Relaxed point defects in Ba2LaBiO6 (P21/c)

Each is one defect in a periodic cell, named by the atoms that it adds and removes. Nearby atoms may have rearranged, and its site needn't be the most stable one. Unless it was free, the lattice is the bulk crystal's, which may come from another functional.

Bi in place of one O atom (Ba16Bi9La8O47, charge +5), loosely relaxed in r2SCAN:
80
Lattice="-6.2058 6.2196 8.7636 6.2058 6.2196 -8.7636 -6.2759 6.2196 -8.8061" pbc="T T T"
Bi -0.85 11.32 -15.662
O 0.716 10.927 -14.013
O -1.884 11.507 -13.3
O -3.407 9.352 -10.951
Ba -3.253 12.478 -10.924
Ba 0.014 9.261 -10.832
O 2.728 9.429 -10.849
O -3.667 15.707 -10.773
O -1.561 7.958 -9.053
O -1.727 10.946 -9.035
Bi -3.115 9.347 -8.831
Bi 3.091 9.305 -8.751
Bi -3.121 15.504 -8.786
La -0.097 6.185 -8.723
O 1.594 7.81 -8.654
O -4.497 7.743 -8.595
O -4.703 10.705 -8.641
O -4.38 13.832 -8.628
O 1.593 10.763 -8.408
O -5.338 16.999 -8.098
Ba -3.221 6.143 -6.661
Ba -6.219 9.396 -6.681
O -2.85 9.377 -6.724
Ba -0.08 9.334 -6.636
Ba -3.134 12.171 -6.598
Ba 2.507 6.41 -6.491
O -6.482 12.225 -6.457
O -0.533 12.61 -6.534
Ba -5.792 14.769 -6.532
O -0.345 6.402 -6.431
O -4.897 7.567 -4.962
O 1.39 10.877 -5.019
O 1.294 4.633 -4.665
O -4.927 10.73 -4.531
O -4.545 13.638 -4.511
La -9.324 15.578 -4.482
O 1.413 7.695 -4.431
La -3.153 9.275 -4.384
Bi -0.109 6.222 -4.349
La 3.053 9.367 -4.323
Bi -6.237 12.34 -4.344
La -3.063 15.464 -4.332
O -1.673 4.823 -4.176
O -1.532 11.025 -4.182
O -7.504 14.048 -4.227
Bi -6.317 6.339 -4.118
O -7.875 11.059 -4.116
O -1.528 7.708 -3.97
O -7.586 7.908 -3.702
Ba 0.044 3.33 -2.282
O -5.608 5.827 -2.307
O 0.26 6.058 -2.286
Ba -0.088 9.351 -2.256
O -5.99 12.353 -2.254
Ba -9.128 12.61 -2.291
Ba -3.196 12.464 -2.232
Ba -6.24 9.566 -2.143
Ba -2.947 6.212 -2.034
O -3.519 9.367 -2.036
O -1.544 1.738 -0.408
O -1.497 7.99 -0.259
O -7.643 8.109 -0.315
O -1.754 11.081 -0.298
O -1.703 4.646 -0.135
O -8.26 11.075 -0.136
La 0 6.178 -0.018
La -6.173 6.272 0.002
Bi -3.049 9.386 0.003
O -4.351 7.814 0.499
O -4.634 10.707 0.473
O -2.724 2.854 2.105
O -9.177 9.314 2.071
O -2.064 9.664 2.052
Ba -3.069 6.056 2.184
Ba -6.252 9.221 2.224
O -4.613 7.67 3.93
Bi -6.164 6.209 4.227
O -7.494 7.791 4.799
O -5.453 5.932 6.168
La -6.094 6.455 8.147

Bi in place of one O atom (Ba16Bi9La8O47, charge -1), loosely relaxed in r2SCAN:
80
Lattice="-6.2058 6.2196 8.7636 6.2058 6.2196 -8.7636 -6.2759 6.2196 -8.8061" pbc="T T T"
O -0.624 12.304 -15.449
O 1.263 10.533 -13.484
La -3.144 9.366 -13.206
O -1.707 11.116 -12.76
O -3.842 8.977 -11.063
Ba 0.017 9.603 -11.073
Ba -3.084 12.693 -11.11
O 2.766 9.342 -10.874
O -3.647 15.61 -10.852
O -1.352 7.996 -9.39
O -1.904 11.115 -9.338
Bi -3.062 9.372 -9.064
Bi 2.995 9.322 -8.798
Bi -3.151 15.499 -8.817
O 1.865 7.566 -8.675
O 1.301 10.554 -8.559
O -4.463 13.876 -8.557
O -4.715 16.882 -8.418
O -5.084 10.531 -8.349
Bi -4.546 8.133 -6.742
O 3.023 9.277 -6.694
Ba -3.253 12.232 -6.661
Ba 3.024 6.142 -6.599
O -2.697 9.397 -6.602
Ba -6.241 15.487 -6.589
Ba -2.797 5.517 -6.525
O -0.314 6.395 -6.465
Ba 0.03 9.212 -6.543
Ba -6.981 9.983 -6.539
O -6.684 12.665 -6.481
O -0.519 12.458 -6.448
O -3.832 7.224 -4.932
O 1.3 4.587 -4.776
O -5.035 10.762 -4.737
O 1.235 10.821 -4.7
O -4.503 13.629 -4.656
O 1.675 7.495 -4.604
Bi -6.231 6.242 -4.452
Bi 0.03 6.229 -4.372
Bi -6.235 12.485 -4.39
La -3.116 15.452 -4.404
La -3.065 9.39 -4.26
La 3.011 9.36 -4.326
O -7.971 11.233 -4.255
O -1.578 4.859 -4.146
O -7.483 14.139 -4.064
O -1.147 7.942 -3.959
O -7.67 8.05 -4.028
O -1.618 11.138 -3.969
O -5.826 12.219 -2.351
O 0.433 6.021 -2.311
Ba -3.06 6.305 -2.254
Ba -9.253 12.535 -2.294
Ba -0.111 3.259 -2.187
O -5.646 6.222 -2.232
Ba -6.317 9.439 -2.24
Ba -0.032 9.515 -2.158
Ba -3.117 12.585 -2.174
O -3.633 9.191 -2.048
O -7.765 7.997 -0.494
O -1.538 7.994 -0.376
O -1.777 10.944 -0.444
O -8.022 10.918 -0.291
O -1.47 1.868 -0.237
O -1.957 4.819 -0.093
La -6.262 6.24 -0.051
La -6.231 12.459 -0.063
La 0.005 6.246 -0.045
Bi -3.126 9.329 -0.007
La -0.051 12.412 -0.012
O -4.696 10.683 0.324
O -4.476 7.74 0.403
O -8.858 9.101 2.009
O -2.652 9.403 2.04
Ba -3.241 6.202 2.15
Ba -6.111 9.168 2.182
O -4.623 7.568 3.918
Bi -6.218 6.247 4.384
O -7.497 7.849 4.782
O -5.704 6.193 6.455

Bi in place of one O atom (Ba16Bi9La8O47, charge -3), loosely relaxed in r2SCAN:
80
Lattice="-6.2058 6.2196 8.7636 6.2058 6.2196 -8.7636 -6.2759 6.2196 -8.8061" pbc="T T T"
O -0.457 12.796 -15.241
O 1.258 10.759 -13.457
La -3.172 9.342 -13.154
O -1.672 11.167 -13.133
Ba 0.128 9.389 -11.139
Ba -3.182 12.577 -11.117
O -3.683 9.188 -10.961
O -4.036 15.279 -10.931
O 2.794 9.351 -10.823
O -1.533 10.92 -9.924
O -1.232 8.155 -9.228
O 4.567 7.788 -9.09
Bi -2.812 9.699 -8.942
O -4.123 11.461 -8.867
Bi 3.085 9.246 -8.755
La -0.147 12.356 -8.758
Bi -3.281 15.52 -8.777
La -6.197 12.446 -8.745
O 1.778 7.6 -8.573
O 1.536 10.679 -8.522
O -4.896 14.084 -7.983
O -4.877 17.031 -8.043
Bi -4.514 8.087 -7.637
O -2.042 10.245 -6.897
Ba 0.206 9.042 -6.663
Ba 3.072 6.123 -6.624
O 3.129 9.208 -6.622
Ba -3.138 12.637 -6.595
O -0.339 6.06 -6.464
Ba -6.365 15.467 -6.481
Ba -3.026 5.63 -6.36
O -6.87 12.367 -6.398
Ba -6.854 9.563 -6.229
La -3.114 9.365 -4.794
O -4.927 10.832 -4.757
O 1.234 10.784 -4.844
O 1.643 7.418 -4.739
O -4.714 13.798 -4.625
O 1.248 4.518 -4.547
O -4.453 7.438 -4.477
Bi -0.025 6.181 -4.383
Bi -6.21 6.275 -4.418
O -1.317 7.874 -4.358
Bi -6.29 12.418 -4.374
Bi -0.016 12.407 -4.353
La -3.077 15.445 -4.338
La 2.94 9.338 -4.199
O -7.546 7.937 -4.068
O -7.595 14.045 -4.059
O -1.655 4.879 -4.008
O -7.895 11.046 -4.019
O -1.645 11.1 -3.975
O -5.782 6.161 -2.361
O -5.798 12.301 -2.355
O 0.235 6.298 -2.311
Ba -0.326 9.296 -2.272
Ba -3.149 6.338 -2.22
O -3.43 9.261 -2.207
Ba -3.152 12.41 -2.164
Ba -9.286 12.685 -2.19
Ba -0.04 3.195 -2.095
Ba -6.227 9.34 -2.141
O -7.793 7.782 -0.537
O -8.071 11.063 -0.491
O -1.646 7.843 -0.318
O -1.85 10.84 -0.257
Bi -3.2 9.239 -0.082
La -0.091 12.244 -0.051
La -6.319 12.418 -0.055
O -1.624 4.517 -0.01
O -4.555 7.651 0.154
O -4.782 10.601 0.153
O -2.911 9.281 2.025
Ba -3.298 6.156 2.113
O -8.664 9.209 2.237
Ba -6.07 9.215 2.194
O -6.565 6.56 2.361
O -4.56 7.492 4.147
O -7.513 7.782 4.935
O -5.679 5.986 6.463

Bi in place of one O atom (Ba16Bi9La8O47, charge +2, atomic moments summing to 0.9 μB), loosely relaxed in r2SCAN:
80
Lattice="-6.2058 6.2196 8.7636 6.2058 6.2196 -8.7636 -6.2759 6.2196 -8.8061" pbc="T T T"
O -0.498 12.725 -15.354
O 1.242 10.675 -13.462
La -3.165 9.397 -13.168
O -1.954 11.35 -13.247
Bi -0.121 12.471 -13.2
Ba -3.2 12.806 -11.243
Ba 0.323 9.057 -11.074
O -3.727 9.093 -10.86
O 2.989 9.358 -10.834
O -3.715 15.566 -10.789
O -1.17 11.075 -10.577
Bi -2.553 10.048 -9.413
O -1.499 8.238 -9.142
Bi -3.197 15.465 -8.753
La -0.109 6.204 -8.701
O 1.686 7.682 -8.724
Bi 3.059 9.285 -8.738
La -6.215 12.272 -8.72
O 1.424 10.638 -8.649
O -4.466 13.784 -8.479
O -4.767 16.845 -8.309
O -5.123 10.055 -8.118
Bi -3.99 8.4 -7.515
O -2.564 9.644 -6.668
Ba 3.024 6.161 -6.585
Ba 0.105 9.248 -6.569
O 3.065 9.22 -6.635
Ba -6.289 15.342 -6.56
O -0.419 12.419 -6.544
Ba -3.063 5.562 -6.363
O -0.488 6.416 -6.411
Ba -3.119 12.408 -6.396
O -6.634 12.478 -6.433
Ba -6.822 9.454 -6.247
O -4.532 7.854 -5.561
O 1.239 4.573 -4.764
O 1.285 10.847 -4.693
O 1.51 7.561 -4.531
O -4.986 10.769 -4.536
O -4.657 13.713 -4.531
Bi -6.3 12.41 -4.356
Bi -0.028 12.42 -4.407
La -3.13 15.441 -4.35
Bi -0.054 6.171 -4.342
La -3.14 9.297 -4.28
La 2.956 9.382 -4.271
O -1.649 4.798 -4.165
O -7.971 11.128 -4.18
O -7.644 8.025 -4.052
O -7.6 14.065 -4.11
O -1.615 11.051 -4.046
O -1.425 7.726 -3.89
O -5.378 6.876 -2.468
O -6.008 12.364 -2.264
Ba -9.315 12.562 -2.278
Ba -0.139 3.084 -2.225
O 0.349 5.93 -2.248
Ba -6.268 9.452 -2.152
Ba -0.148 9.39 -2.132
Ba -3.15 12.395 -2.112
Ba -2.91 6.204 -2.045
O -3.447 9.406 -2.006
O -7.826 7.91 -0.439
La -6.159 6.257 -0.255
O -1.549 1.7 -0.223
O -1.495 7.891 -0.241
O -8.12 10.937 -0.172
O -1.74 10.894 -0.23
O -1.83 4.704 0.032
La -0.074 12.347 0.033
Bi -3.114 9.288 0.051
O -4.467 7.706 0.325
O -4.711 10.69 0.329
O -8.921 9.12 2.076
O -2.722 9.274 2.094
Ba -3.191 6.183 2.189
Ba -6.15 9.108 2.187
O -4.665 7.594 4.063
O -7.616 7.737 4.63
O -5.794 6.222 6.471

Bi in place of one O atom (Ba16Bi9La8O47, charge +4, atomic moments summing to 0.9 μB), loosely relaxed in r2SCAN:
80
Lattice="-6.2058 6.2196 8.7636 6.2058 6.2196 -8.7636 -6.2759 6.2196 -8.8061" pbc="T T T"
Bi -0.744 11.256 -15.353
O 0.747 10.657 -13.913
O -1.908 11.481 -13.367
La 3.01 9.329 -13.149
La -3.203 15.564 -13.101
O -3.426 9.368 -10.959
Ba -0.015 9.292 -10.877
O 2.713 9.368 -10.853
Ba -3.249 12.471 -10.931
O -3.729 15.824 -10.768
O -1.564 7.961 -9.088
O -1.72 10.954 -9.1
La -0.084 6.213 -8.753
Bi -3.106 9.354 -8.839
Bi -3.183 15.55 -8.784
Bi 3.081 9.313 -8.75
O -4.379 13.809 -8.702
O -4.479 7.741 -8.583
O 1.596 7.821 -8.625
O -4.69 10.699 -8.599
O 1.582 10.759 -8.365
O -5.196 16.924 -8.089
Ba -3.143 6.171 -6.679
Ba -6.195 9.394 -6.677
O -2.777 9.419 -6.74
Ba -0.04 9.349 -6.606
Ba -3.099 12.224 -6.615
Ba -5.849 14.675 -6.649
O -0.32 6.423 -6.455
Ba 2.55 6.368 -6.547
O -6.534 12.153 -6.471
O -0.48 12.523 -6.538
O -4.737 7.599 -5.016
O 1.362 10.884 -4.841
O 1.257 4.593 -4.728
O -4.56 13.613 -4.595
O -4.957 10.707 -4.521
Bi -0.092 6.211 -4.373
O 1.482 7.628 -4.439
La -3.137 9.301 -4.386
Bi -6.252 12.334 -4.354
O -7.544 14.023 -4.252
O -1.722 4.87 -4.243
Bi -6.261 6.459 -4.06
O -7.888 11.069 -4.068
O -1.566 11.08 -4.142
O -1.443 7.763 -3.991
O -7.633 7.965 -3.527
Ba 0.002 3.216 -2.337
O -5.526 5.857 -2.251
O 0.259 5.972 -2.319
Ba -0.104 9.413 -2.256
O -5.944 12.41 -2.276
Ba -9.213 12.598 -2.288
Ba -3.159 12.551 -2.262
Ba -2.91 6.27 -2.061
Ba -6.241 9.618 -2.073
O -3.533 9.217 -2.045
O -1.549 1.733 -0.373
O -1.759 11.035 -0.413
O -1.462 7.976 -0.25
O -7.691 8.119 -0.29
O -1.731 4.652 -0.172
La 0.003 6.126 -0.063
O -8.22 11.07 -0.144
La -6.172 6.298 -0.012
Bi -3.028 9.386 -0.011
O -4.64 10.706 0.415
O -4.327 7.819 0.537
O -2.072 9.66 2.05
O -2.72 2.884 2.115
O -9.159 9.268 2.058
Ba -3.098 6.032 2.211
Ba -6.301 9.221 2.204
O -4.641 7.674 3.938
Bi -6.204 6.249 4.253
La -3.073 9.35 4.309
O -7.573 7.853 4.642
O -5.609 6.182 6.249
La -6.129 6.368 8.332

Bi in place of one O atom (Ba16Bi9La8O47, charge -2, atomic moments summing to 0.9 μB), loosely relaxed in r2SCAN:
80
Lattice="-6.2058 6.2196 8.7636 6.2058 6.2196 -8.7636 -6.2759 6.2196 -8.8061" pbc="T T T"
O -0.443 12.711 -15.25
O 1.259 10.76 -13.442
La -3.168 9.339 -13.149
O -1.669 11.162 -13.11
Ba 0.109 9.387 -11.128
Ba -3.185 12.572 -11.102
O -3.678 9.179 -10.956
O -3.942 15.37 -10.865
O 2.788 9.384 -10.824
O -1.532 10.924 -9.908
O -1.255 8.125 -9.241
O -1.677 14.012 -9.208
O 4.541 7.767 -9.099
Bi -2.814 9.694 -8.94
O -4.151 11.442 -8.863
Bi 3.078 9.247 -8.756
La -6.21 12.429 -8.761
Bi -3.263 15.527 -8.758
La -0.146 12.346 -8.746
O 1.747 7.619 -8.594
O 1.549 10.705 -8.509
O -4.851 14.138 -8.115
O -4.786 17.011 -8.142
Bi -4.518 8.08 -7.64
O -2.033 10.252 -6.904
Ba 3.063 6.139 -6.617
Ba 0.206 9.05 -6.649
O 3.127 9.176 -6.626
Ba -3.148 12.614 -6.614
O -0.32 6.082 -6.466
Ba -6.351 15.481 -6.499
O -6.813 12.427 -6.418
Ba -3.009 5.64 -6.336
Ba -6.861 9.585 -6.254
La -3.11 9.365 -4.794
O 1.242 10.787 -4.819
O 1.634 7.446 -4.687
O -4.936 10.828 -4.747
O 1.271 4.537 -4.566
O -4.708 13.798 -4.615
O -4.467 7.442 -4.474
Bi -0.022 6.179 -4.377
Bi -6.218 6.273 -4.415
Bi -6.291 12.423 -4.374
Bi -0.016 12.411 -4.354
O -1.332 7.855 -4.343
La -3.083 15.444 -4.331
La 2.952 9.344 -4.209
O -7.551 7.941 -4.094
O -7.917 11.069 -4.065
O -7.587 14.05 -4.062
O -1.634 4.853 -4.022
O -1.628 11.086 -3.971
O -5.818 6.22 -2.345
O 0.241 6.299 -2.305
Ba -0.301 9.293 -2.259
O -5.829 12.261 -2.349
Ba -3.158 6.323 -2.229
Ba -6.203 9.311 -2.161
O -3.435 9.275 -2.204
Ba -3.158 12.377 -2.165
Ba -9.292 12.671 -2.178
Ba -0.037 3.163 -2.104
O -8.066 10.975 -0.415
O -1.671 7.807 -0.326
O -1.812 10.797 -0.253
Bi -3.199 9.233 -0.077
La -6.315 12.421 -0.056
O -1.614 4.502 -0.003
La -0.11 12.243 -0.049
O -4.603 7.684 0.147
O -4.745 10.637 0.176
O -2.891 9.24 2.028
Ba -3.279 6.185 2.125
O -8.742 9.217 2.179
Ba -6.088 9.223 2.192
O -6.569 6.557 2.356
O -4.57 7.504 4.151
O -7.533 7.781 4.897
O -5.697 6.039 6.473

Bi in place of one Ba atom (Ba15Bi9La8O48, charge +3), loosely relaxed in r2SCAN:
80
Lattice="-6.2058 6.2196 8.7636 6.2058 6.2196 -8.7636 -6.2759 6.2196 -8.8061" pbc="T T T"
O -0.639 12.569 -15.083
O 1.106 10.753 -13.505
Bi -0.094 12.434 -13.069
O -1.976 11.378 -12.432
Ba 0.031 9.301 -11.061
Bi -2.843 12.827 -10.958
O -3.641 9.016 -10.867
O 2.741 9.264 -10.883
O -3.717 14.967 -10.883
O -2.273 11.337 -9.441
O -1.702 14.016 -9.401
O -1.449 8.224 -9.059
La -6.17 12.401 -8.913
La -0.114 6.245 -8.787
Bi -3.224 9.345 -8.84
La -0.014 12.368 -8.774
Bi -3.196 15.492 -8.813
La -6.287 6.237 -8.734
O -4.765 16.868 -8.63
O 1.715 7.72 -8.545
O -4.922 10.509 -8.492
O 1.471 10.653 -8.503
O -4.409 7.646 -8.372
O -4.492 13.933 -8.296
O -2.668 9.613 -6.806
Ba 2.987 6.118 -6.724
Ba -6.27 15.333 -6.658
Ba -3.264 6.075 -6.601
Ba 0.057 9.243 -6.591
Ba -6.259 9.321 -6.573
O -6.568 12.43 -6.555
O -0.603 6.318 -6.463
Ba -3.186 12.353 -6.521
O -0.408 12.445 -6.48
O 1.313 4.617 -4.955
O 1.558 7.618 -4.931
O -4.659 13.852 -4.668
O -4.754 7.609 -4.645
O -4.853 10.843 -4.631
Bi 0.079 6.22 -4.461
O 1.369 10.877 -4.549
La -3.101 3.158 -4.422
La -3.081 9.301 -4.436
La 3.069 9.344 -4.431
Bi -6.242 12.447 -4.443
La 3.065 3.175 -4.34
O -7.616 14.07 -4.262
O -7.808 11.032 -4.173
O -1.585 11.056 -4.08
O -1.248 7.754 -3.865
O -1.419 4.872 -3.827
O -7.745 7.742 -3.625
O 1.343 6.097 -2.367
O -5.766 6.018 -2.304
O -5.928 12.474 -2.345
Ba -9.388 12.569 -2.311
Ba -0.074 3.072 -2.184
Ba -6.162 9.526 -2.228
Ba -0.123 9.546 -2.162
Ba -3.116 12.525 -2.203
Ba -3.092 6.326 -2.124
O -3.432 9.275 -2.115
O -8.062 10.825 -0.536
O -1.53 1.731 -0.257
O -1.76 4.735 -0.325
O -1.518 7.926 -0.28
O -1.779 10.944 -0.262
Bi -3.107 3.113 -0.028
Bi -3.119 9.325 -0.021
O -4.519 7.726 0.235
O -4.753 10.693 0.188
O -8.844 9.432 1.983
O -2.726 3.19 2.057
O -2.759 9.361 2.069
Ba -3.066 6.191 2.158
Ba -6.119 9.187 2.157
O -4.652 7.618 4.082
Bi -6.235 6.239 4.382
O -7.619 7.819 4.605
O -5.878 6.266 6.49

Bi in place of one Ba atom (Ba15Bi9La8O48, charge +1), loosely relaxed in r2SCAN:
80
Lattice="-6.2058 6.2196 8.7636 6.2058 6.2196 -8.7636 -6.2759 6.2196 -8.8061" pbc="T T T"
O -0.546 12.367 -15.187
O 1.07 10.689 -13.353
La 3.034 9.336 -13.142
Bi -0.084 12.445 -13.122
La -3.174 15.415 -13.104
O -1.879 11.259 -12.586
Ba -0.055 9.349 -11.027
O -3.648 9.671 -10.896
O 2.661 9.264 -10.826
Bi -3.231 11.823 -10.794
O -3.584 15.691 -10.834
O -1.743 7.868 -9.26
O -1.754 10.849 -9.303
La -0.067 6.219 -8.764
Bi -3.175 15.545 -8.774
La 6.154 6.21 -8.717
Bi -3.141 9.3 -8.741
Bi 3.065 9.325 -8.748
O -4.454 10.941 -8.595
O -4.657 7.899 -8.495
O -4.713 16.992 -8.467
O 1.639 7.787 -8.44
O 1.54 10.749 -8.435
O -4.584 14.028 -8.415
O -2.64 9.402 -6.727
Ba -3.212 6.076 -6.643
Ba 3.005 6.122 -6.626
Ba -3.176 12.402 -6.558
Ba -6.195 15.428 -6.624
Ba -6.304 9.274 -6.519
Ba 0.098 9.27 -6.508
O -6.647 12.392 -6.513
O -0.433 12.428 -6.454
O -0.543 6.319 -6.449
O 1.309 4.578 -4.879
O -4.572 7.429 -4.766
O 1.525 7.567 -4.786
O -4.901 10.789 -4.69
O -4.675 13.769 -4.707
O 1.371 10.832 -4.626
Bi 0.001 6.17 -4.394
La -3.127 9.254 -4.386
Bi -6.267 12.404 -4.421
Bi -0.029 12.413 -4.375
O -7.38 8.006 -4.235
O -7.606 14.05 -4.176
O -1.587 11.014 -4.051
O -7.87 11.053 -4.139
O -1.595 4.828 -4.018
O -1.308 7.763 -3.897
O 0.677 5.908 -2.356
O -5.797 6.249 -2.318
Ba -9.369 12.347 -2.253
O -5.88 12.398 -2.338
Ba -0.144 3.106 -2.218
Ba -3.099 6.294 -2.164
Ba -6.307 9.43 -2.179
Ba -0.045 9.467 -2.177
Ba -3.125 12.49 -2.215
O -3.602 9.212 -2.086
O -1.548 7.935 -0.356
O -1.778 10.904 -0.408
O -1.634 1.665 -0.286
O -1.697 4.636 -0.316
O -7.997 10.908 -0.3
O -7.775 7.977 -0.195
La -6.235 6.239 -0.027
La 0.001 6.236 -0.031
Bi -3.126 9.318 -0.024
O -4.703 10.708 0.282
O -4.46 7.734 0.388
O -2.616 9.453 2.03
O -2.739 3.154 2.101
O -9.003 9.438 2.084
Ba -3.147 6.049 2.222
Ba -6.262 9.212 2.154
O -4.656 7.586 4.102
La -3.119 9.297 4.268
O -7.626 7.777 4.653
O -5.833 6.212 6.475

Bi in place of one Ba atom (Ba15Bi9La8O48, charge +2, atomic moments summing to 0.8 μB), loosely relaxed in r2SCAN:
80
Lattice="-6.2058 6.2196 8.7636 6.2058 6.2196 -8.7636 -6.2759 6.2196 -8.8061" pbc="T T T"
O -0.603 12.572 -15.13
O 1.15 10.77 -13.519
Bi -0.087 12.432 -13.097
O -1.864 11.291 -12.532
Ba -0.022 9.352 -11.042
Bi -2.859 12.795 -10.963
O -3.623 9.051 -10.872
O 2.695 9.252 -10.872
O -3.676 15.156 -10.882
O -2.157 11.226 -9.377
O -1.675 14.054 -9.343
O -1.456 8.176 -9.056
La -6.206 12.408 -8.887
La -0.086 6.244 -8.779
Bi -3.202 9.345 -8.832
La -0.016 12.386 -8.776
Bi -3.185 15.509 -8.814
La -6.286 6.234 -8.75
O -4.77 16.87 -8.563
O 1.749 7.703 -8.5
O -4.896 10.534 -8.505
O 1.464 10.647 -8.479
O -4.406 7.644 -8.404
O -4.486 13.919 -8.361
O -2.691 9.565 -6.78
Ba 3.002 6.105 -6.678
Ba -3.239 6.078 -6.597
Ba 0.044 9.229 -6.576
Ba -6.237 9.298 -6.586
Ba -3.19 12.344 -6.556
Ba -6.248 15.345 -6.649
O -0.563 6.314 -6.458
O -6.607 12.435 -6.537
O -0.432 12.447 -6.479
O 1.307 4.602 -4.901
O 1.564 7.614 -4.89
O -4.734 7.599 -4.67
O -4.873 10.838 -4.657
O -4.66 13.833 -4.707
O 1.356 10.864 -4.601
La -3.116 3.146 -4.413
La 3.076 3.158 -4.356
Bi 0.062 6.219 -4.423
La -3.097 9.307 -4.421
La 3.079 9.337 -4.42
Bi -6.246 12.445 -4.433
O -7.606 14.068 -4.222
O -7.816 11.045 -4.137
O -1.59 11.06 -4.067
O -1.485 4.866 -3.895
O -1.287 7.774 -3.914
O -7.713 7.742 -3.708
O 1.014 6.152 -2.392
O -5.76 6.047 -2.31
O -5.893 12.46 -2.341
Ba -9.376 12.56 -2.285
Ba -0.061 3.112 -2.201
Ba -3.097 6.336 -2.153
Ba -6.209 9.511 -2.215
Ba -0.09 9.507 -2.177
Ba -3.111 12.533 -2.196
O -3.488 9.271 -2.103
O -8.055 10.873 -0.471
O -1.511 1.756 -0.29
O -1.785 4.745 -0.347
O -1.516 7.946 -0.304
O -1.788 10.952 -0.293
Bi -3.111 3.11 -0.027
Bi -3.119 9.33 -0.019
O -4.749 10.683 0.232
O -4.491 7.718 0.272
O -8.865 9.411 1.996
O -2.694 3.202 2.053
O -2.718 9.375 2.065
Ba -3.093 6.162 2.167
Ba -6.142 9.194 2.168
O -4.651 7.605 4.058
Bi -6.232 6.231 4.378
O -7.605 7.82 4.626
O -5.845 6.245 6.477

Bi in place of one La atom (Ba16Bi9La7O48, charge +2), loosely relaxed in r2SCAN:
80
Lattice="-6.2058 6.2196 8.7636 6.2058 6.2196 -8.7636 -6.2759 6.2196 -8.8061" pbc="T T T"
O -0.447 12.507 -15.445
O 1.272 10.823 -13.526
O -1.643 11.116 -12.965
Ba -0.069 9.399 -10.99
Ba -3.131 12.538 -11.008
O -3.591 9.248 -10.87
O -3.59 15.498 -10.868
O 2.715 9.193 -10.823
O -1.624 7.938 -9.111
O -1.832 10.931 -9.12
La -0.037 6.223 -8.78
Bi -3.168 9.331 -8.819
Bi 3.087 9.311 -8.756
La -6.274 12.442 -8.802
O -4.633 7.6 -8.52
O 1.785 7.695 -8.453
O -4.768 10.652 -8.493
O 1.502 10.665 -8.456
O -4.523 14.002 -8.473
O -4.885 17.023 -8.512
O -2.787 9.302 -6.749
Ba -3.191 6.13 -6.637
Ba 3.079 6.118 -6.581
Ba -6.225 9.203 -6.612
Ba 0.005 9.205 -6.555
Ba -3.215 12.339 -6.61
Ba -6.226 15.46 -6.616
O -0.439 6.29 -6.469
O -6.69 12.512 -6.493
O -0.457 12.521 -6.451
O 1.307 4.588 -4.709
O -4.657 7.563 -4.746
O 1.587 7.568 -4.695
O -4.925 10.818 -4.735
O -4.65 13.788 -4.722
O 1.286 10.83 -4.614
Bi -6.228 6.216 -4.422
Bi -0.018 6.213 -4.386
La -3.138 9.332 -4.403
La 3.102 9.329 -4.385
Bi -6.258 12.439 -4.414
Bi -0.045 12.444 -4.388
La -3.141 15.547 -4.405
O -7.564 7.824 -4.194
O -1.629 4.866 -4.084
O -1.349 7.84 -4.074
O -7.864 11.086 -4.11
O -1.617 11.095 -4.067
O -7.581 14.068 -4.096
O -5.815 6.136 -2.359
O 0.411 6.145 -2.308
Ba -6.275 9.452 -2.26
O -5.837 12.365 -2.331
Ba -0.043 3.195 -2.199
Ba -3.057 6.317 -2.195
Ba -0.048 9.451 -2.187
Ba -9.355 12.538 -2.226
Ba -3.085 12.524 -2.17
O -3.488 9.352 -2.059
O -7.77 7.987 -0.355
O -8.057 10.959 -0.354
O -1.386 1.629 -0.299
O -1.745 4.651 -0.332
O -1.51 8.002 -0.312
O -1.641 11.054 -0.293
Bi -9.358 9.341 -0.052
La -6.233 6.216 -0.022
Bi -3.106 9.329 0.011
Bi 0.002 12.434 -0.002
O -4.439 7.727 0.314
O -4.655 10.719 0.305
O -8.985 9.462 2.015
O -2.681 3.154 2.058
O -2.682 9.409 2.063
Ba -3.149 6.114 2.2
Ba -6.201 9.252 2.189
O -4.627 7.538 4.158
La -3.103 9.328 4.381
O -7.549 7.834 4.716
O -5.829 6.146 6.633
